Relaxed structures from a DFT study of the Σ75 (7-51)[11-2] symmetric tilt grain boundary in fcc Au

They can include metastable forms and reference structures, such as a clean host or a free molecule. Learned potentials proposed many of the starting structures, and made any amorphous part.

One form of the boundary (Au52), relaxed in r2SCAN:
{"group": "P2_1/c", "cell": {"a": 7.716, "b": 25.275, "c": 5.051, "beta": 109.11}, "sites": [["Au", "4e", 0.0625, 0.7227, 0.7389], ["Au", "4e", 0.0655, 0.6681, 0.2308], ["Au", "4e", 0.0762, 0.6136, 0.7218], ["Au", "4e", 0.113, 0.5592, 0.2219], ["Au", "4e", 0.1769, 0.5068, 0.7408], ["Au", "4e", 0.2259, 0.0486, 0.7713], ["Au", "4e", 0.2519, 0.1061, 0.2985], ["Au", "4e", 0.2717, 0.1636, 0.8146], ["Au", "4e", 0.2785, 0.2213, 0.3202], ["Au", "4e", 0.3966, 0.7195, 0.6252], ["Au", "4e", 0.4066, 0.6578, 0.1453], ["Au", "4e", 0.4273, 0.5963, 0.6793], ["Au", "4e", 0.4718, 0.534, 0.2244]]}

One form of the boundary (Au56), relaxed in r2SCAN:
{"group": "P2_1", "cell": {"a": 5.051, "b": 27.262, "c": 7.716, "beta": 109.11}, "sites": [["Au", "2a", 0.0125, 0.4324, 0.6771], ["Au", "2a", 0.0127, 0.4022, 0.0365], ["Au", "2a", 0.0134, 0.0027, 0.0395], ["Au", "2a", 0.0143, 0.9728, 0.6803], ["Au", "2a", 0.0201, 0.2024, 0.1152], ["Au", "2a", 0.0254, 0.1026, 0.1008], ["Au", "2a", 0.0254, 0.3023, 0.099], ["Au", "2a", 0.0361, 0.3649, 0.4008], ["Au", "2a", 0.0379, 0.0404, 0.4037], ["Au", "2a", 0.0694, 0.2567, 0.4519], ["Au", "2a", 0.07, 0.321, 0.7481], ["Au", "2a", 0.0703, 0.1485, 0.4531], ["Au", "2a", 0.0725, 0.0845, 0.7503], ["Au", "2a", 0.1207, 0.2028, 0.7784], ["Au", "2a", 0.3937, 0.6438, 0.2288], ["Au", "2a", 0.3964, 0.762, 0.2302], ["Au", "2a", 0.4257, 0.7026, 0.5416], ["Au", "2a", 0.4427, 0.5945, 0.566], ["Au", "2a", 0.4442, 0.8107, 0.5683], ["Au", "2a", 0.4579, 0.528, 0.2808], ["Au", "2a", 0.4599, 0.8773, 0.2837], ["Au", "2a", 0.477, 0.7524, 0.8875], ["Au", "2a", 0.4773, 0.6525, 0.8868], ["Au", "2a", 0.4775, 0.5526, 0.9254], ["Au", "2a", 0.478, 0.8523, 0.9281], ["Au", "2a", 0.4862, 0.4865, 0.6349], ["Au", "2a", 0.488, 0.9187, 0.6382], ["Au", "2a", 0.4996, 0.4525, 0.9985]]}

One form of the boundary (Au106), relaxed in r2SCAN:
106
Lattice="10.1029 0 0 2.5257 7.2911 0 0 0 25.8382" pbc="T T T"
Au 4.065 2.415 0.352
Au 9.087 2.47 0.397
Au 5.725 4.792 0.774
Au 10.76 4.802 0.814
Au 7.394 7.108 1.33
Au 12.468 7.133 1.273
Au 1.52 2.126 1.806
Au 6.588 2.165 1.81
Au 3.201 4.484 2.167
Au 8.246 4.536 2.238
Au 9.893 6.872 2.722
Au 4.894 6.815 2.766
Au 4.085 1.837 3.203
Au 9.094 1.855 3.297
Au 5.732 4.248 3.581
Au 10.759 4.182 3.626
Au 2.332 6.523 4.05
Au 7.282 6.595 4.356
Au 1.557 1.471 4.668
Au 6.646 1.616 4.772
Au 3.162 3.931 4.939
Au 8.278 4.022 5.033
Au 9.975 6.275 5.487
Au 4.077 1.468 6.081
Au 4.14 6.281 6.153
Au 5.765 3.944 6.297
Au 9.437 0.72 6.424
Au 10.789 3.504 6.404
Au 8.019 2.762 7.523
Au 6.544 6.395 7.499
Au 6.376 0.667 7.596
Au 3.379 3.727 7.709
Au 9.018 5.238 7.827
Au 1.827 1.266 7.91
Au 2.616 6.297 8.563
Au 6.021 4.016 9.053
Au 11.104 3.949 9.151
Au 4.38 1.544 9.355
Au 9.485 1.579 9.489
Au 10.224 6.655 9.903
Au 5.191 6.607 9.952
Au 8.555 4.255 10.418
Au 3.541 4.258 10.486
Au 6.88 1.913 10.767
Au 1.904 1.891 10.897
Au 7.738 6.871 11.281
Au 2.686 6.868 11.412
Au 6.066 4.552 11.855
Au 11.093 4.559 11.907
Au 4.409 2.181 12.286
Au 9.423 2.219 12.29
Au 5.251 7.156 12.81
Au 10.24 7.193 12.768
Au 3.541 4.821 13.316
Au 8.563 4.876 13.271
Au 1.869 2.489 13.733
Au 6.904 2.499 13.693
Au 0.16 0.158 14.192
Au 5.234 0.183 14.249
Au 6.04 5.126 14.729
Au 11.109 5.165 14.725
Au 9.428 2.807 15.086
Au 4.382 2.755 15.157
Au 2.736 0.419 15.641
Au 7.734 0.476 15.685
Au 8.543 5.455 16.122
Au 3.535 5.436 16.216
Au 6.896 3.043 16.5
Au 1.869 3.109 16.545
Au 10.297 0.769 16.969
Au 5.347 0.696 17.275
Au 11.071 5.82 17.587
Au 5.983 5.675 17.691
Au 9.467 3.361 17.858
Au 4.351 3.269 17.952
Au 2.654 1.016 18.406
Au 8.552 5.823 19.001
Au 8.489 1.01 19.072
Au 6.864 3.347 19.216
Au 1.84 3.787 19.323
Au 3.192 6.571 19.343
Au 6.085 0.896 20.418
Au 4.61 4.529 20.442
Au 6.253 6.624 20.516
Au 9.25 3.564 20.628
Au 3.61 2.053 20.746
Au 10.801 6.025 20.829
Au 10.013 0.994 21.482
Au 6.607 3.275 21.972
Au 1.525 3.342 22.07
Au 8.249 5.747 22.274
Au 3.143 5.712 22.408
Au 2.405 0.636 22.822
Au 7.438 0.684 22.871
Au 4.074 3.036 23.337
Au 9.087 3.033 23.406
Au 5.748 5.378 23.686
Au 10.724 5.4 23.816
Au 4.891 0.42 24.2
Au 9.943 0.423 24.331
Au 1.536 2.732 24.826
Au 6.563 2.739 24.774
Au 3.206 5.073 25.209
Au 8.219 5.11 25.205
Au 2.389 0.099 25.687
Au 7.378 0.135 25.729

One form of the boundary (Au56), relaxed in r2SCAN:
{"group": "P2_1", "cell": {"a": 5.051, "b": 27.431, "c": 7.716, "beta": 109.11}, "sites": [["Au", "2a", 0.0469, 0.7739, 0.783], ["Au", "2a", 0.1081, 0.2517, 0.5885], ["Au", "2a", 0.1119, 0.8083, 0.1562], ["Au", "2a", 0.1133, 0.8455, 0.5131], ["Au", "2a", 0.1359, 0.88, 0.8763], ["Au", "2a", 0.1455, 0.9123, 0.2332], ["Au", "2a", 0.1621, 0.949, 0.5962], ["Au", "2a", 0.1762, 0.9847, 0.9565], ["Au", "2a", 0.1875, 0.017, 0.3149], ["Au", "2a", 0.2026, 0.0536, 0.6767], ["Au", "2a", 0.2137, 0.0896, 0.0372], ["Au", "2a", 0.2297, 0.7079, 0.2151], ["Au", "2a", 0.2308, 0.1215, 0.3978], ["Au", "2a", 0.2412, 0.1929, 0.1378], ["Au", "2a", 0.2422, 0.6701, 0.5698], ["Au", "2a", 0.2514, 0.1591, 0.7561], ["Au", "2a", 0.2755, 0.6052, 0.2806], ["Au", "2a", 0.276, 0.644, 0.9262], ["Au", "2a", 0.293, 0.5691, 0.6479], ["Au", "2a", 0.3042, 0.5366, 0.0034], ["Au", "2a", 0.3176, 0.502, 0.3652], ["Au", "2a", 0.3325, 0.4652, 0.7254], ["Au", "2a", 0.3431, 0.4336, 0.0843], ["Au", "2a", 0.361, 0.3971, 0.4497], ["Au", "2a", 0.3744, 0.3589, 0.7991], ["Au", "2a", 0.3915, 0.3334, 0.1719], ["Au", "2a", 0.4459, 0.2597, 0.9458], ["Au", "2a", 0.4763, 0.7611, 0.566]]}

The cleaved cell (Au52), relaxed in r2SCAN:
52
Lattice="5.0514 0 0 -2.5257 7.2911 0 0 0 38.2754" pbc="T T F"
Au 2.151 2.949 7.402
Au -0.246 4.486 7.549
Au 2.147 6.004 7.592
Au -0.432 1.569 7.71
Au 2.157 0.066 7.768
Au 3.02 4.314 9.62
Au 1.338 1.887 9.884
Au 2.093 6.981 10.254
Au 0.496 4.598 10.809
Au 3.865 2.218 11.273
Au -0.378 7.153 11.692
Au 3.018 4.865 12.3
Au 1.34 2.493 12.689
Au 4.679 0.181 13.138
Au 0.482 5.137 13.675
Au 3.856 2.784 14.153
Au 2.155 0.455 14.6
Au 3.001 5.426 15.093
Au 1.324 3.082 15.545
Au 4.684 0.749 16.026
Au 0.473 5.71 16.535
Au 3.844 3.375 17.01
Au 2.157 1.038 17.471
Au -2.054 5.991 17.945
Au 1.315 3.647 18.41
Au -0.37 1.31 18.889
Au 0.47 6.268 19.387
Au -1.215 3.931 19.866
Au 2.154 1.587 20.33
Au -2.056 6.54 20.805
Au 1.308 4.204 21.265
Au -0.373 1.868 21.74
Au 0.468 6.83 22.249
Au -1.224 4.496 22.731
Au 2.151 2.152 23.182
Au -2.055 7.123 23.675
Au 1.296 4.794 24.122
Au -0.382 2.441 24.6
Au 2.999 0.106 25.137
Au -1.239 5.086 25.587
Au 2.134 2.713 25.975
Au 0.478 0.426 26.583
Au 1.287 5.361 27.003
Au -0.395 2.981 27.466
Au 3.059 0.597 28.021
Au -1.238 5.691 28.391
Au 2.132 3.264 28.655
Au 0.469 0.221 30.508
Au 0.532 6.01 30.565
Au 3.005 1.575 30.683
Au 0.347 3.092 30.726
Au 3.001 4.63 30.874

The cleaved cell (Au52), relaxed in r2SCAN under constraints:
52
Lattice="5.0514 0 0 -2.5257 7.2911 0 0 0 38.2754" pbc="T T F"
Au -0.608 6.617 7.136
Au 2.882 4.319 7.494
Au 1.321 1.948 7.866
Au 1.949 6.997 8.146
Au 0.412 4.533 8.694
Au 3.841 2.252 9.173
Au -0.369 7.263 9.837
Au 2.979 4.942 10.251
Au 1.299 2.619 10.703
Au 4.681 0.28 11.168
Au 0.46 5.212 11.627
Au 3.819 2.864 12.105
Au 2.127 0.572 12.632
Au 2.987 5.52 13.049
Au 1.284 3.193 13.561
Au 4.632 0.85 14.09
Au 0.475 5.8 14.464
Au 3.823 3.481 14.963
Au 2.055 1.235 15.489
Au -2.033 6.001 15.873
Au 1.321 3.851 16.561
Au -0.463 1.647 16.928
Au 0.427 6.467 17.196
Au -1.09 4.176 18.136
Au 2.135 1.836 18.384
Au -2.191 6.735 18.571
Au 1.556 4.327 19.69
Au -0.36 1.981 19.836
Au 0.263 6.813 19.951
Au -0.894 4.399 21.248
Au 2.177 2.031 21.295
Au -2.312 6.835 21.331
Au -0.349 2.031 22.745
Au 0.214 6.835 22.709
Au 1.632 4.399 22.792
Au -2.263 6.813 24.089
Au 2.166 1.981 24.204
Au -0.97 4.327 24.349
Au 0.335 6.735 25.469
Au -0.391 1.836 25.656
Au 1.436 4.176 25.904
Au -2.098 6.467 26.843
Au 2.063 1.647 27.111
Au -1.205 3.851 27.479
Au 0.493 6.001 28.167
Au 4.57 1.256 28.463
Au 1.307 3.438 29.195
Au 2.966 5.694 29.656
Au 1.946 0.865 30.07
Au 3.83 3.148 30.466
Au 0.37 5.496 30.911
Au 4.442 0.516 31.14

The cleaved cell (Au52), relaxed in r2SCAN under constraints:
52
Lattice="5.0514 0 0 -2.5257 7.2911 0 0 0 38.2754" pbc="T T F"
Au 1.049 2.57 7.2
Au 4.527 0.289 7.587
Au 0.455 5.198 7.903
Au 3.605 2.95 8.185
Au 2.061 0.503 8.783
Au 2.985 5.493 9.207
Au 1.312 3.22 9.91
Au 4.644 0.885 10.382
Au 0.472 5.86 10.706
Au -1.197 3.508 11.194
Au 2.081 1.225 11.729
Au -2.033 6.001 12.118
Au 1.321 3.851 12.806
Au -0.463 1.647 13.173
Au 0.427 6.467 13.441
Au -1.09 4.176 14.381
Au 2.135 1.836 14.629
Au -2.191 6.735 14.816
Au 1.556 4.327 15.935
Au -0.36 1.981 16.08
Au 0.263 6.813 16.196
Au 2.177 2.031 17.54
Au -0.894 4.399 17.493
Au -2.312 6.835 17.576
Au -0.349 2.031 18.99
Au 1.632 4.399 19.037
Au 0.214 6.835 18.954
Au -2.263 6.813 20.334
Au 2.166 1.981 20.449
Au -0.97 4.327 20.594
Au 0.335 6.735 21.714
Au -0.391 1.836 21.901
Au 1.436 4.176 22.149
Au -2.098 6.467 23.088
Au 2.063 1.647 23.356
Au -1.205 3.851 23.724
Au 0.493 6.001 24.412
Au 4.572 1.249 24.781
Au 1.265 3.468 25.36
Au 3.006 5.736 25.825
Au 2.088 0.852 26.13
Au 3.757 3.134 26.813
Au 0.453 5.496 27.249
Au 4.646 0.578 27.623
Au 1.17 2.973 28.25
Au 2.975 5.164 28.62
Au 2.12 0.332 28.835
Au 3.779 3.358 30.732
Au 1.188 4.86 30.778
Au 3.882 0.488 30.938
Au 1.24 1.989 30.901
Au -1.279 6.261 31.076
